Relaxed surfaces of Ge5O8 (P21/c)

Miller indices refer to the conventional cell with roughly a = 12.5 Å, b = 4.4 Å, c = 5.3 Å, beta = 97.5°. A slab's termination, or an adsorbate's site, needn't be the most stable one. Unless it was free, the lattice is the bulk crystal's, which may come from another functional.

A (100) slab (10 Ge and 16 O atoms), relaxed in r2SCAN:
26
Lattice="4.4635 0 0 0 5.2936 0 0 0 23.5051" pbc="T T F"
Ge 0.021 0.52 6.951
Ge 2.21 3.167 6.951
O 0.805 2.129 7.669
O 1.426 4.775 7.669
O 3.582 0.704 8.63
O 3.114 3.351 8.63
Ge 4.449 2.194 9.365
Ge 2.246 4.841 9.365
O 1.372 1.061 10.082
O 0.86 3.708 10.082
O 3.603 2.267 11.03
O 3.093 4.914 11.03
Ge 2.232 1.13 11.753
Ge 0 3.777 11.753
O 1.371 2.64 12.475
O 0.861 5.287 12.475
O 3.092 1.199 13.423
O 3.604 3.846 13.423
Ge 0.014 0.066 14.141
Ge 2.218 2.713 14.141
O 0.882 1.556 14.875
O 1.35 4.203 14.875
O 3.658 0.132 15.836
O 3.037 2.779 15.836
Ge 4.442 1.741 16.554
Ge 2.253 4.387 16.554

A (11-1) slab (40 Ge and 64 O atoms), relaxed in r2SCAN:
104
Lattice="6.9243 0 0 2.8876 12.7766 0 0 0 27.9725" pbc="T T F"
Ge 7.062 11.077 6.227
O 5.434 10.258 6.788
Ge 4.546 8.617 7.389
O 6.346 12.478 7.452
O 2.966 9.466 7.62
O 4.671 2.164 7.985
O 7.576 10.385 7.99
O 5.721 4.745 8.512
Ge 5.74 11.011 8.494
Ge 9.249 10.8 8.552
O 4.011 11.751 8.593
O 8.796 12.663 8.658
Ge 4.131 0.718 8.849
O 2.27 1.432 9.054
Ge 0.59 0.624 9.182
O 7.057 2.407 9.194
O 5.235 9.398 9.185
Ge 5.205 3.231 9.314
O 3.426 3.897 9.589
O 1.288 4.878 9.64
Ge 1.785 3.109 9.683
Ge 6.461 5.702 9.841
O 6.397 11.962 9.912
Ge 3 5.715 9.974
O 9.22 10.436 10.327
O 4.691 1.65 10.407
O 0.551 0.263 10.946
O 5.831 4.176 10.897
Ge 5.055 8.946 10.993
Ge 8.455 8.879 11.25
O 6.781 9.725 11.419
O 1.749 2.771 11.456
O 4.602 10.753 11.591
Ge 6.305 11.519 11.794
O 2.926 5.364 11.894
Ge 2.86 11.478 11.85
O 8.036 12.26 11.969
O 2.916 0.51 12.162
Ge 4.636 1.297 12.241
Ge 1.166 1.263 12.447
O 6.348 2.051 12.51
O 4.123 3.069 12.657
Ge 5.847 3.851 12.724
O 2.274 9.933 12.7
Ge 2.382 3.853 12.889
O 7.551 4.612 12.973
O 5.369 5.648 13.106
Ge 3.663 6.428 13.318
O 3.466 12.503 13.3
Ge 7.097 6.42 13.392
O 6.312 11.117 13.671
O 1.783 2.332 13.82
O 4.603 0.919 14.152
O 2.962 4.911 14.302
Ge 2.177 9.608 14.58
O 5.808 3.525 14.673
Ge 5.611 9.6 14.654
O 3.905 10.38 14.867
O 8.648 11.416 15
Ge 6.892 12.175 15.084
Ge 3.427 12.177 15.249
O 2.263 0.182 15.316
O 7 6.095 15.273
O 6.963 1.201 15.462
Ge 5.22 1.988 15.525
Ge 1.751 1.955 15.732
O 3.47 2.742 15.811
O 1.238 3.768 16.003
Ge 6.414 4.55 16.122
O 6.349 10.664 16.079
Ge 2.969 4.509 16.178
O 4.672 5.275 16.381
O 4.637 0.48 16.517
O 2.493 6.303 16.553
Ge 7.744 7.149 16.723
O 5.836 2.988 17.026
Ge 4.219 7.082 16.98
O 3.443 11.852 17.075
O 1.695 1.602 17.565
O 6.978 5.592 17.645
Ge 6.275 10.313 17.998
O 2.877 4.066 18.06
Ge 2.813 10.326 18.132
Ge 4.602 0.142 18.289
O 7.986 11.15 18.332
O 5.848 12.131 18.384
Ge 1.181 0.021 18.658
O 6.254 0.844 18.778
Ge 5.796 2.627 18.79
O 4.039 6.63 18.788
O 4.116 1.82 18.918
Ge 2.255 2.534 19.124
O 7.403 3.366 19.314
O 5.263 4.277 19.38
Ge 6.95 5.228 19.42
Ge 3.534 5.018 19.478
O 3.553 11.283 19.461
O 1.715 1.087 19.987
O 1.698 5.643 19.983
O 6.309 6.562 20.353
O 2.928 3.55 20.52
Ge 4.728 7.411 20.584
O 3.84 5.77 21.184
Ge 2.212 4.951 21.746

A (010) slab (30 Ge and 48 O atoms), relaxed in r2SCAN:
78
Lattice="5.2936 0 0 -1.5165 12.5424 0 0 0 26.8208" pbc="T T F"
O -1.153 9.847 6.373
O 0.401 2.892 6.839
Ge 2.494 9.199 6.82
O 4.01 0.72 6.885
O 1.225 10.845 7.083
Ge 0.586 4.558 7.54
Ge 4.403 2.188 7.832
Ge -0.364 10.208 7.899
Ge 1.332 12.46 7.962
O 4.15 3.968 8.382
O 3.315 9.457 8.627
O -0.383 11.89 8.601
O 2.691 1.638 8.671
O 1.565 4.011 9.21
O 0.693 9.348 9.152
O 0.07 1.601 9.291
O 2.323 11.788 9.331
Ge 3.225 4.725 9.826
Ge 0.549 7.626 10.042
Ge 1.628 2.356 10.062
Ge 2.278 10.051 10.064
Ge -1.441 12.486 10.153
O 2.169 8.363 10.831
O 1.594 0.651 10.93
O 3.125 3.092 10.9
O 3.816 10.773 10.913
O 0.482 3.049 11.438
O 1.145 10.778 11.445
O 4.23 0.655 11.487
O -0.46 8.358 11.473
Ge 3.222 7.645 12.235
Ge 4.254 2.362 12.275
Ge 0.653 4.745 12.3
Ge -0.366 10.052 12.315
Ge 1.19 12.48 12.313
O 2.751 1.626 13.141
O 4.331 4.053 13.094
O -0.321 11.737 13.145
O 3.413 9.328 13.16
O 0.104 1.626 13.68
O 1.684 4.053 13.727
O 0.766 9.328 13.66
O 2.326 11.737 13.675
Ge 1.607 2.362 14.546
Ge 3.3 4.745 14.52
Ge 2.28 10.052 14.505
Ge -1.457 12.48 14.508
Ge 0.575 7.645 14.585
O 1.583 0.655 15.334
O 2.187 8.358 15.348
O 3.129 3.049 15.383
O 3.791 10.778 15.376
O 4.241 0.651 15.891
O 0.478 3.092 15.921
O 1.169 10.773 15.907
O -0.478 8.363 15.99
Ge 1.205 12.486 16.668
Ge 4.275 2.356 16.758
Ge 3.196 7.626 16.778
Ge -0.369 10.051 16.757
Ge 0.578 4.725 16.995
O 2.717 1.601 17.53
O -0.324 11.788 17.49
O 4.212 4.011 17.611
O 3.34 9.348 17.669
O 0.044 1.638 18.15
O 0.669 9.457 18.194
O 2.264 11.89 18.22
O 1.503 3.968 18.439
Ge 2.283 10.208 18.922
Ge -1.315 12.46 18.859
Ge 1.756 2.188 18.989
Ge 3.233 4.558 19.28
O 3.872 10.845 19.738
O 1.363 0.72 19.936
O 3.048 2.892 19.982
Ge -0.153 9.199 20.001
O 1.493 9.847 20.447

A (110) slab (30 Ge and 48 O atoms), relaxed in r2SCAN with the first 36 atoms held:
78
Lattice="5.2936 0 0 -1.5165 13.313 0 0 0 28.4202" pbc="T T F"
O 4.297 1.338 11.212
O 3.709 8.456 11.432
Ge 3.167 5.055 11.654
O 1.65 1.131 11.795
O 1.062 8.284 11.916
Ge 0.066 12.565 11.998
O -0.006 10.711 12.236
Ge -0.452 7.316 12.499
O 2.641 10.54 12.718
Ge 3.257 1.539 12.772
O 3.35 6.337 13.07
O 1.557 12.964 13.06
Ge 1.13 9.572 13.286
O 0.704 6.179 13.513
O -1.09 12.807 13.503
Ge 0.52 4.291 13.8
O -0.38 8.604 13.854
Ge 2.713 11.827 14.073
O 2.266 8.432 14.337
Ge 2.195 6.578 14.574
O 1.198 10.859 14.656
O 2.127 4.7 14.777
Ge 0.61 0.776 14.918
O 3.845 10.687 15.14
O 4.774 4.492 15.36
Ge 3.777 8.823 15.389
O 2.781 13.155 15.417
O 3.709 6.96 15.637
Ge 3.167 3.558 15.86
O 0.134 12.947 16.001
O 1.062 6.787 16.122
Ge 0.066 11.069 16.204
O -0.006 9.215 16.441
Ge -0.452 5.82 16.705
O 2.641 9.043 16.923
Ge 3.257 0.043 16.977
O 4.102 9.099 6.82
Ge 2.453 8.345 7.031
O 1.18 9.833 7.813
Ge -0.405 8.94 8.38
O 2.479 12.197 8.479
O 3.266 7.985 8.816
O 0.32 1.001 9.214
Ge 1.307 11.056 9.177
O 0.641 7.703 9.269
Ge 0.475 5.765 9.552
O -0.423 10.28 9.605
Ge 2.853 13.25 9.897
O 2.263 9.938 10.237
Ge 2.206 8.045 10.36
O 1.14 12.427 10.447
O 2.104 6.197 10.532
Ge 0.605 2.222 10.552
O 3.821 12.156 10.993
O -0.533 6.006 11.14
Ge 3.786 10.31 11.24
O 1.568 11.459 17.231
O 3.278 4.849 17.296
Ge 1.141 8.119 17.448
O -1.083 11.318 17.745
O 0.603 4.758 17.834
O -0.393 7.184 17.983
Ge 2.71 10.37 18.308
O 2.196 7.032 18.689
Ge 2.217 5.217 18.782
O 1.147 9.389 18.802
Ge -0.972 12.525 19.301
Ge -0.22 3.899 19.442
O 3.761 9.216 19.387
Ge 3.912 7.368 19.498
O 2.649 11.645 19.652
O 3.803 5.542 19.764
O 1.43 4.343 20.084
Ge 0.185 9.465 20.37
O -0.069 11.315 20.43
O -0.215 7.76 20.774
Ge 1.667 11.604 21.413
O 1.484 9.795 21.533

A (120) slab (50 Ge and 80 O atoms), relaxed in r2SCAN with the first 50 atoms held:
130
Lattice="5.2936 0 0 2.2606 25.4789 0 0 0 25.7101" pbc="T T F"
O 2.127 7.398 10.735
O 7.128 21.08 10.979
Ge 4.229 1.181 11.062
Ge 5.36 13.916 11.091
O 3.709 9.769 11.21
O 4.774 7.29 11.345
O 4.481 20.997 11.441
O 3.397 23.445 11.378
Ge 0.61 3.551 11.522
Ge 1.74 16.299 11.477
O 5.288 12.126 11.631
O 1.062 9.679 11.716
O 2.715 0.323 11.796
O 6.044 23.355 11.882
Ge 3.167 6.451 11.991
Ge 4.297 19.183 12.036
O 2.641 12.037 12.135
O 1.557 14.484 12.072
O 4.297 2.713 12.168
O 0.068 0.233 12.302
Ge 5.972 21.566 12.422
Ge 4.841 8.821 12.451
O 4.204 14.402 12.534
O 1.65 2.604 12.778
Ge 1.13 11.176 12.855
O 5.904 19.747 12.932
Ge 2.261 23.915 12.855
O 3.35 7.949 13.176
Ge 1.582 0.785 13.288
Ge 2.713 13.53 13.259
O 2.193 22.118 13.408
O 3.257 19.638 13.542
O 0.704 7.867 13.638
O 4.913 10.315 13.575
Ge 3.257 3.168 13.674
Ge 4.387 15.9 13.719
O 3.771 24.475 13.828
O 4.839 22.028 13.914
O 1.198 12.672 13.994
O 2.266 10.225 14.079
Ge 5.814 6.052 14.234
Ge 6.944 18.8 14.188
O 3.074 1.354 14.269
O 6.418 24.385 14.332
O 2.781 15.061 14.366
O 3.845 12.582 14.5
Ge 2.195 8.435 14.619
Ge 3.325 21.17 14.648
O 0.427 1.271 14.732
O 5.428 14.953 14.975
O 4.099 9.615 6.564
Ge 2.45 8.909 6.897
O 4.555 21.937 6.957
O 1.176 10.504 7.426
Ge 4.357 20.174 7.379
O 6.252 24.071 7.365
O 2.347 2.074 7.48
O 2.454 12.958 7.678
O 5.262 0.952 7.992
Ge 3.997 2.613 8.043
Ge 4.887 9.721 8.128
O 4.1 15.147 8.075
Ge 5.848 22.458 8.051
O 6.086 20.619 8.32
Ge 1.292 11.949 8.56
Ge 7.415 24.674 8.56
O 3.266 8.853 8.72
Ge 1.558 1.432 8.912
Ge 2.826 14.238 8.899
O 2.268 22.867 8.98
O 4.862 11.252 9.107
O 3.365 20.437 9.118
O 5.938 8.651 9.218
Ge 4.334 16.608 9.16
O 3.836 25.137 9.301
O 6.416 13.503 9.59
Ge 7 19.631 9.632
O 4.885 22.8 9.58
O 3.174 2.038 9.768
Ge 5.789 6.8 9.831
O 2.259 11.026 9.788
O 2.637 15.845 9.887
O 6.428 25.104 10.023
Ge 2.211 9.186 10.231
O 3.802 13.346 10.175
Ge 3.324 21.916 10.23
O 0.497 2.045 10.309
O 5.358 15.739 10.621
Ge 3.784 11.568 10.706
Ge 4.896 24.275 10.71
Ge 3.77 10.783 15.004
Ge 4.919 23.555 15
O 2.197 6.612 15.089
O 7.057 20.306 15.402
Ge 4.23 0.435 15.48
O 3.752 9.005 15.535
Ge 5.344 13.165 15.479
O 3.386 22.726 15.688
O 4.917 6.506 15.823
O 5.296 11.325 15.922
Ge 1.765 15.551 15.879
O 4.38 20.313 15.943
Ge 0.554 2.72 16.078
O 1.139 8.848 16.12
O 4.93 25.03 16.13
O 5.979 22.693 16.409
Ge 3.22 5.743 16.55
O 1.616 13.7 16.492
O 4.189 1.914 16.592
O 2.693 11.099 16.603
O 2.253 24.963 16.73
Ge 4.729 8.113 16.811
Ge 5.996 20.919 16.799
O 4.288 13.498 16.99
Ge 0.968 10.402 17.15
Ge 2.4 23.157 17.15
O 1.469 1.732 17.39
O 3.454 7.204 17.635
Ge 2.667 12.63 17.582
Ge 3.557 19.738 17.667
O 2.292 21.399 17.718
Ge 3.967 25.372 17.659
O 5.1 9.393 18.032
O 5.208 20.277 18.23
Ge 3.197 2.178 18.331
O 1.085 11.848 18.285
O 3.563 23.759 18.345
O 2.999 0.414 18.753
Ge 5.104 13.442 18.813
O 3.456 12.736 19.146

A (10-1) slab (30 Ge and 48 O atoms), relaxed in r2SCAN:
78
Lattice="4.4635 0 0 0 13.0988 0 0 0 29.0487" pbc="T T F"
Ge 3.867 10.328 6.781
O 2.823 1.715 6.873
O 1.391 4.639 7.188
O 0.968 10.63 7.474
Ge 2.255 3.215 7.606
O 3.036 12.153 7.752
Ge 2.411 0.626 8.302
Ge 0.291 5.393 8.524
O 3.114 9.589 8.502
O 3.606 3.785 8.628
O 1.264 2.175 8.663
Ge 2.005 11.042 8.872
O 1.288 12.704 9.364
O 3.589 1.121 9.576
Ge 2.363 8.361 9.715
Ge 0.024 2.727 9.986
O 0.927 4.369 10.116
O 1.345 9.946 10.193
O 3.6 11.493 10.35
Ge 0.009 13.048 10.778
O 3.646 8.696 11.089
O 0.892 1.596 11.177
O 3.163 3.143 11.227
Ge 2.211 4.807 11.475
Ge 0.011 10.34 11.503
O 0.912 11.953 11.972
O 3.124 0.384 12.062
Ge 4.448 7.564 12.403
Ge 2.265 1.988 12.473
O 0.89 9.211 12.737
O 1.411 3.649 12.793
O 3.117 10.707 12.853
Ge 2.25 12.33 13.269
O 1.379 0.868 13.689
O 3.067 7.925 13.658
O 3.585 2.38 13.775
Ge 0.05 4.031 14.076
Ge 2.227 9.581 14.054
O 1.382 11.198 14.492
O 3.614 12.71 14.557
Ge 4.459 1.228 14.995
Ge 2.282 6.779 14.973
O 1.353 8.429 15.274
O 0.835 2.884 15.391
O 3.611 9.941 15.36
Ge 0.018 11.578 15.78
O 0.886 0.102 16.195
O 3.122 1.598 16.311
O 3.642 7.16 16.256
Ge 2.217 3.245 16.646
Ge 0.034 8.821 16.576
O 0.892 10.425 16.987
O 3.143 11.955 17.077
Ge 2.243 0.469 17.546
Ge 4.443 6.003 17.573
O 0.931 7.666 17.822
O 3.124 9.213 17.872
O 1.415 2.113 17.96
Ge 2.241 10.86 18.271
O 1.368 12.415 18.699
O 3.577 0.863 18.856
O 3.159 6.441 18.932
Ge 2.256 8.082 19.062
Ge 0.131 2.448 19.334
O 1.357 9.688 19.472
O 3.52 11.204 19.685
Ge 4.237 12.866 20.176
O 1.374 7.025 20.421
O 3.496 8.634 20.386
O 0.882 1.22 20.547
Ge 2.523 5.416 20.524
Ge 0.18 10.183 20.747
O 0.804 11.755 21.297
Ge 0.023 7.594 21.442
O 3.2 0.18 21.574
O 3.622 6.17 21.861
O 0.591 9.095 22.176
Ge 1.635 0.482 22.268

A (001) slab (20 Ge and 32 O atoms), relaxed in r2SCAN:
52
Lattice="4.4635 0 0 0 12.6338 0 0 0 26.0419" pbc="T T F"
O 1.392 3.088 6.467
Ge 0.298 4.363 7.33
O 2.828 0.339 7.504
Ge 2.257 2.01 7.485
O 3.608 2.987 8.133
O 1.263 1.558 8.891
O 0.93 4.177 9.208
Ge 2.414 0.015 9.269
Ge 3.906 8.936 9.499
O 3.058 11 9.503
Ge 0.024 2.665 9.834
O 1.009 9.509 9.981
O 3.59 1.037 10.177
Ge 2.214 5.191 10.251
O 3.156 3.594 10.748
O 1.292 12.214 10.678
Ge 2.051 10.533 11.029
O 0.903 2.181 11.386
O 3.145 9.057 11.371
Ge 0.016 0.541 11.77
O 1.4 4.762 11.932
O 3.592 11.582 12.095
Ge 2.252 3.151 12.401
O 3.153 1.516 12.722
O 1.347 10.132 12.688
Ge 0.144 5.728 13.048
Ge 2.376 8.494 12.994
O 0.921 0.073 13.32
O 3.579 4.09 13.354
Ge 0.02 11.071 13.641
O 1.361 2.641 13.946
O 3.632 9.46 14.11
Ge 2.247 1.048 14.272
O 0.913 5.165 14.671
O 3.135 12.042 14.656
Ge 4.283 3.689 15.013
O 0.924 10.628 15.294
O 3.524 2.008 15.364
Ge 4.445 9.032 15.791
O 1.358 0.552 15.865
O 3.241 4.714 16.061
Ge 2.256 11.557 16.208
O 0.826 3.222 16.539
Ge 1.674 5.286 16.543
Ge 0.183 1.574 16.773
O 3.162 10.045 16.834
O 3.495 0.03 17.151
O 1.377 11.235 17.909
O 0.596 1.25 18.538
Ge 0.025 12.213 18.557
Ge 2.53 9.859 18.712
O 3.624 11.135 19.575
